Relaxed structures from a DFT study of the coincidence interface of Mo(001) with TiN(001)

They can include metastable forms and reference structures, such as a clean host or a free molecule. Learned potentials proposed many of the starting structures, and made any amorphous part.

A slab (Mo74N36Ti36), relaxed in r2SCAN with the first 26 atoms held:
146
Lattice="6.3013 6.3013 0 -6.3013 6.3013 0 0 0 35.0865" pbc="T T F"
N -2.032 6.373 13.092
Ti 0.127 2.231 13.165
Ti 2.118 4.221 13.198
Ti 0.077 6.375 13.208
Ti -2.03 8.482 13.208
Ti 2.101 8.51 13.193
Ti 0.105 10.506 13.193
Ti -2.035 4.214 13.292
N -4.114 4.291 13.28
N 0.045 4.298 13.293
N 4.235 4.281 13.299
N 2.177 6.338 13.299
Ti -4.191 6.37 13.292
Ti 4.269 6.373 13.295
N 0.043 8.448 13.295
N -4.107 8.45 13.293
N 0.029 0.05 13.406
N -2.054 2.132 13.406
Mo -3.588 4.817 15.436
Mo -0.289 4.813 15.441
Mo -3.592 8.116 15.441
Mo -0.277 8.128 15.45
Mo -0.519 1.585 15.525
Mo 2.977 5.08 15.45
Mo 3.044 7.967 15.496
Mo -0.438 11.449 15.496
N -2.043 4.259 6.824
N 2.161 4.265 6.839
N -4.146 6.362 6.824
N 0.057 6.361 6.828
N 4.257 6.361 6.842
N -2.044 8.463 6.828
N 2.162 8.458 6.847
N 0.053 10.567 6.847
N 0.052 2.156 6.856
Ti 0.056 0.059 7.014
Ti -2.045 2.16 7.014
Ti 2.157 2.159 7.005
Ti -4.143 4.262 7.007
Ti 0.055 4.261 7.005
Ti 4.257 4.261 7.008
Ti -2.044 6.361 6.981
Ti 2.158 6.361 7.008
Ti 0.056 8.461 7.002
N 0.056 0.06 9.017
N -2.044 2.16 9.017
Ti 0.061 2.165 9.049
N -4.141 4.264 9.007
Ti -2.044 4.256 8.998
N 0.053 4.263 9.001
Ti 2.148 4.252 9.021
N 4.258 4.262 9.005
Ti -4.149 6.361 8.998
N -2.045 6.361 8.974
Ti 0.061 6.363 9.006
N 2.158 6.362 9.005
Ti 4.259 6.363 9.023
N -4.142 8.458 9.001
Ti -2.042 8.466 9.006
N 0.055 8.46 8.996
Ti 2.15 8.468 9.033
Ti 0.063 10.555 9.033
N 0.058 2.161 11.136
Ti -4.121 4.284 11.114
Ti 0.038 4.279 11.105
N 2.155 4.259 11.134
Ti 4.254 4.295 11.132
Ti -2.057 6.348 11.123
N 0.065 6.363 11.136
Ti 2.191 6.358 11.132
Ti -4.126 8.443 11.105
N -2.042 8.47 11.136
Ti 0.046 8.452 11.094
N 2.158 8.463 11.139
N 0.058 10.563 11.139
Ti 0.039 0.059 11.154
Ti -2.045 2.143 11.154
N -2.043 4.249 11.157
N -4.156 6.362 11.157
N 4.263 6.367 11.18
Mo 1.241 3.347 16.937
Mo -1.913 6.491 16.889
Mo 1.223 6.499 16.939
Mo -1.907 9.628 16.935
Mo -1.91 3.367 16.976
Mo -5.038 6.496 16.975
Mo 1.231 9.637 16.95
Mo 4.382 6.487 17.13
Mo -0.327 1.78 18.581
Mo -3.483 4.924 18.559
Mo -0.34 4.932 18.554
Mo 2.8 4.907 18.557
Mo -3.476 8.068 18.555
Mo -0.344 8.062 18.552
Mo 2.794 8.079 18.57
Mo -0.329 11.201 18.573
Mo 1.237 3.344 20.115
Mo -1.914 3.353 20.127
Mo -5.056 6.493 20.123
Mo -1.915 6.495 20.092
Mo 1.228 6.491 20.121
Mo -1.918 9.637 20.112
Mo 1.235 9.645 20.131
Mo 4.388 6.493 20.178
Mo -0.34 1.77 21.714
Mo -3.49 4.919 21.705
Mo -0.341 4.92 21.704
Mo 2.808 4.917 21.707
Mo -3.49 8.069 21.706
Mo -0.345 8.068 21.697
Mo 2.811 8.07 21.705
Mo -0.339 11.218 21.711
Mo -1.918 3.343 23.282
Mo 1.234 3.345 23.261
Mo -5.068 6.493 23.265
Mo -1.916 6.493 23.272
Mo 1.234 6.496 23.298
Mo 4.384 6.493 23.297
Mo -1.916 9.646 23.277
Mo 1.234 9.642 23.301
Mo -0.362 1.769 24.85
Mo -3.49 4.904 24.847
Mo -0.345 4.936 24.847
Mo 2.809 4.933 24.846
Mo -0.333 8.069 24.83
Mo 2.798 8.069 24.831
Mo -0.345 11.205 24.847
Mo -3.47 8.069 24.85
Mo 1.233 3.354 26.386
Mo -5.068 6.483 26.386
Mo -1.94 3.335 26.461
Mo -1.898 6.503 26.458
Mo 1.232 6.511 26.497
Mo 4.362 6.504 26.464
Mo -1.897 9.635 26.459
Mo 1.234 9.628 26.498
Mo -0.472 8.066 27.843
Mo 2.929 8.076 27.843
Mo -0.276 4.828 27.914
Mo 2.74 4.822 27.914
Mo -3.56 5.012 27.915
Mo -0.275 11.314 27.917
Mo -0.254 1.771 27.974
Mo -3.579 8.068 27.972
Mo 1.231 3.359 29.31
Mo -5.072 6.481 29.31

A slab (Mo74N36Ti36), relaxed in r2SCAN with the first 26 atoms held:
146
Lattice="6.3013 6.3013 0 -6.3013 6.3013 0 0 0 35.5225" pbc="T T F"
Ti 0.127 2.231 15.729
N -2.032 6.373 15.657
Ti 2.118 4.221 15.763
N -4.114 4.291 15.844
Ti 0.077 6.375 15.772
Ti -2.03 8.482 15.772
Ti 2.101 8.51 15.757
Ti 0.105 10.506 15.757
Ti -2.035 4.214 15.856
N 0.045 4.298 15.857
N 4.235 4.281 15.863
N 2.177 6.338 15.863
Ti -4.191 6.37 15.856
Ti 4.269 6.373 15.86
N 0.043 8.448 15.859
N -4.107 8.45 15.857
N 0.029 0.05 15.97
N -2.054 2.132 15.97
Mo -3.588 4.817 18
Mo -0.289 4.813 18.005
Mo 2.977 5.08 18.014
Mo -3.592 8.116 18.005
Mo -0.277 8.128 18.014
Mo -0.519 1.585 18.089
Mo 3.044 7.967 18.06
Mo -0.438 11.449 18.06
Mo 0.128 8.471 6.332
Mo -0.236 6.241 7.41
Mo -0.245 10.693 7.415
Mo -0.474 2.151 7.47
Mo -2.091 4.239 7.522
Mo 2.551 4.361 7.485
Mo -3.759 6.261 7.485
Mo 4.214 6.389 7.528
Mo 2.483 8.448 7.453
Mo -2.18 8.462 7.495
Ti 0.073 8.467 9.297
Ti 2.135 2.165 9.405
Ti 0.082 4.247 9.431
Ti -4.173 4.259 9.45
Ti -6.222 6.372 9.428
N 0.059 6.366 9.436
Ti 2.132 6.359 9.448
N 0.059 10.56 9.449
Ti -2.044 2.159 9.516
N 0.05 2.159 9.467
N -2.045 4.256 9.546
N 2.168 4.264 9.476
N -4.132 6.359 9.469
Ti -2.031 6.367 9.478
N -2.035 8.462 9.513
N 2.151 8.461 9.478
Ti -2.033 10.559 9.482
N 4.258 6.366 9.56
Ti -4.15 6.363 11.538
N 0.061 8.463 11.54
N 0.058 0.059 11.574
N -2.043 2.16 11.626
Ti 0.059 2.159 11.581
N -4.143 4.263 11.57
Ti -2.039 4.264 11.59
N 0.057 4.263 11.561
Ti 2.155 4.261 11.559
N 4.257 4.262 11.597
N -2.045 6.362 11.571
Ti 0.06 6.371 11.556
N 2.158 6.363 11.569
Ti 4.263 6.356 11.618
N -4.139 8.461 11.556
Ti -2.035 8.467 11.592
Ti 2.139 8.461 11.586
Ti 0.056 10.556 11.579
Ti 0.043 0.063 13.749
N 0.058 2.161 13.684
Ti -4.127 4.283 13.714
N -2.044 4.251 13.714
Ti 0.044 4.277 13.705
N 2.159 4.261 13.679
Ti 4.257 4.293 13.731
N -4.155 6.361 13.699
Ti -2.059 6.351 13.708
N 0.064 6.363 13.681
Ti 2.189 6.361 13.728
N 4.265 6.366 13.738
Ti -4.133 8.443 13.706
N -2.042 8.469 13.692
Ti 0.051 8.45 13.709
N 2.16 8.462 13.688
N 0.056 10.565 13.685
Ti -2.041 2.142 13.755
Mo -1.911 6.493 19.445
Mo 1.243 3.347 19.493
Mo -1.907 3.367 19.528
Mo -5.036 6.496 19.53
Mo 1.223 6.499 19.487
Mo -1.904 9.626 19.487
Mo 1.235 9.638 19.5
Mo 4.384 6.489 19.676
Mo -0.319 1.779 21.148
Mo -3.474 4.927 21.127
Mo -0.333 4.932 21.124
Mo 2.809 4.908 21.128
Mo -3.469 8.068 21.123
Mo -0.339 8.062 21.123
Mo 2.803 8.079 21.144
Mo -0.324 11.205 21.144
Mo -1.901 6.494 22.639
Mo 1.248 3.343 22.661
Mo -1.907 3.353 22.67
Mo -5.049 6.496 22.671
Mo 1.239 6.496 22.657
Mo 4.399 6.492 22.715
Mo -1.907 9.641 22.657
Mo 1.247 9.643 22.664
Mo -0.326 1.77 24.282
Mo -3.478 4.92 24.275
Mo -0.327 4.921 24.274
Mo 2.822 4.918 24.277
Mo -3.478 8.07 24.275
Mo -0.328 8.07 24.274
Mo 2.822 8.072 24.28
Mo -0.327 11.22 24.281
Mo -1.903 3.346 25.818
Mo 1.252 3.343 25.816
Mo -5.055 6.498 25.821
Mo -1.9 6.494 25.81
Mo 1.249 6.497 25.813
Mo 4.403 6.492 25.836
Mo -1.903 9.65 25.815
Mo 1.252 9.645 25.816
Mo -0.335 1.781 27.436
Mo -3.484 4.931 27.436
Mo -0.315 4.912 27.436
Mo 2.814 4.931 27.436
Mo -3.463 8.061 27.436
Mo -0.335 8.08 27.435
Mo 2.834 8.062 27.435
Mo -0.314 11.21 27.435
Mo 1.422 3.172 28.863
Mo -2.069 3.513 28.864
Mo -1.731 6.327 28.86
Mo 4.575 6.324 28.869
Mo -5.221 6.665 28.866
Mo 1.086 6.668 28.862
Mo 1.418 9.481 28.862
Mo -2.068 9.82 28.864

A slab (Mo72N36Ti36), relaxed in r2SCAN with the first 26 atoms held:
144
Lattice="6.3013 6.3013 0 -6.3013 6.3013 0 0 0 34.5163" pbc="T T F"
N -2.032 6.373 13.092
Ti 0.127 2.231 13.165
Ti 2.118 4.221 13.198
Ti 0.077 6.375 13.208
Ti -2.03 8.482 13.208
Ti 2.101 8.51 13.193
Ti 0.105 10.506 13.193
Ti -2.035 4.213 13.292
N -4.114 4.291 13.28
N 0.045 4.298 13.293
N 4.235 4.281 13.299
N 2.178 6.338 13.299
Ti -4.191 6.37 13.292
Ti 4.269 6.373 13.295
N -4.107 8.45 13.293
N 0.043 8.448 13.295
N 0.029 0.05 13.406
N -2.054 2.132 13.406
Mo -3.588 4.816 15.436
Mo -0.289 4.812 15.441
Mo -3.592 8.115 15.441
Mo -0.277 8.128 15.45
Mo -0.519 1.585 15.525
Mo 2.977 5.08 15.45
Mo 3.044 7.967 15.496
Mo -0.438 11.449 15.496
N -2.043 4.259 6.824
N 2.161 4.264 6.839
N -4.146 6.362 6.824
N 0.058 6.361 6.828
N 4.258 6.361 6.842
N -2.044 8.462 6.828
N 2.162 8.458 6.847
N 0.053 10.567 6.847
N 0.052 2.155 6.856
Ti 0.057 0.059 7.014
Ti -2.044 2.16 7.014
Ti 2.158 2.158 7.004
Ti -4.143 4.262 7.006
Ti 0.055 4.261 7.004
Ti 4.257 4.261 7.008
Ti -2.044 6.361 6.981
Ti 2.158 6.361 7.008
Ti 0.056 8.46 7.003
N 0.056 0.06 9.017
N -2.044 2.16 9.017
Ti 0.062 2.165 9.049
N -4.141 4.264 9.007
Ti -2.044 4.256 8.998
N 0.053 4.263 9.001
Ti 2.149 4.252 9.021
N 4.259 4.262 9.005
Ti -4.148 6.361 8.998
N -2.044 6.36 8.973
Ti 0.061 6.362 9.006
N 2.158 6.362 9.005
Ti 4.26 6.363 9.023
N -4.142 8.458 9.001
Ti -2.042 8.466 9.006
N 0.055 8.46 8.996
Ti 2.15 8.468 9.033
Ti 0.063 10.555 9.033
N 0.058 2.161 11.136
Ti -4.12 4.284 11.115
Ti 0.038 4.279 11.105
N 2.156 4.259 11.134
Ti 4.254 4.294 11.131
Ti -2.057 6.348 11.123
N 0.065 6.362 11.136
Ti 2.191 6.358 11.131
Ti -4.126 8.443 11.105
N -2.042 8.47 11.136
Ti 0.047 8.451 11.093
N 2.158 8.463 11.14
N 0.059 10.563 11.14
Ti 0.039 0.058 11.154
Ti -2.045 2.143 11.154
N -2.043 4.249 11.157
N -4.156 6.362 11.157
N 4.263 6.367 11.18
Mo 1.244 3.347 16.942
Mo -1.912 6.493 16.892
Mo 1.224 6.499 16.936
Mo -1.905 9.629 16.936
Mo 1.234 9.639 16.95
Mo -1.907 3.368 16.978
Mo -5.037 6.498 16.978
Mo 4.385 6.489 17.133
Mo -0.32 1.783 18.581
Mo -3.477 4.928 18.561
Mo -0.335 4.933 18.555
Mo 2.805 4.909 18.559
Mo -3.472 8.07 18.555
Mo -0.339 8.066 18.556
Mo 2.8 8.081 18.575
Mo -0.323 11.205 18.575
Mo 1.244 3.348 20.126
Mo -1.908 3.356 20.133
Mo -5.049 6.496 20.133
Mo -1.906 6.499 20.099
Mo 1.235 6.496 20.118
Mo -1.909 9.64 20.118
Mo 1.243 9.647 20.129
Mo 4.394 6.497 20.183
Mo -0.332 1.772 21.711
Mo -3.482 4.922 21.704
Mo -0.33 4.925 21.703
Mo 2.816 4.92 21.706
Mo -3.479 8.075 21.703
Mo -0.334 8.071 21.702
Mo 2.82 8.077 21.71
Mo -0.328 11.224 21.71
Mo -1.905 3.348 23.283
Mo 1.245 3.348 23.28
Mo -5.057 6.499 23.283
Mo -1.906 6.498 23.273
Mo 1.246 6.499 23.278
Mo 4.395 6.499 23.299
Mo 1.244 9.649 23.281
Mo -1.906 9.651 23.278
Mo -0.331 1.772 24.854
Mo -3.482 4.923 24.856
Mo -0.328 4.928 24.855
Mo 2.818 4.921 24.855
Mo -3.477 8.077 24.855
Mo -0.333 8.072 24.855
Mo 2.823 8.077 24.856
Mo -0.328 11.227 24.856
Mo 1.232 3.336 26.447
Mo -1.893 3.361 26.448
Mo -5.044 6.512 26.448
Mo -1.917 6.487 26.443
Mo 1.258 6.512 26.445
Mo 1.235 9.64 26.447
Mo -1.893 9.663 26.445
Mo 4.385 6.488 26.453
Mo -0.5 1.603 27.892
Mo 2.645 4.748 27.891
Mo -3.652 4.753 27.89
Mo -0.157 5.102 27.89
Mo -0.505 7.9 27.889
Mo -3.303 8.248 27.89
Mo 2.991 8.253 27.892
Mo -0.152 11.396 27.892
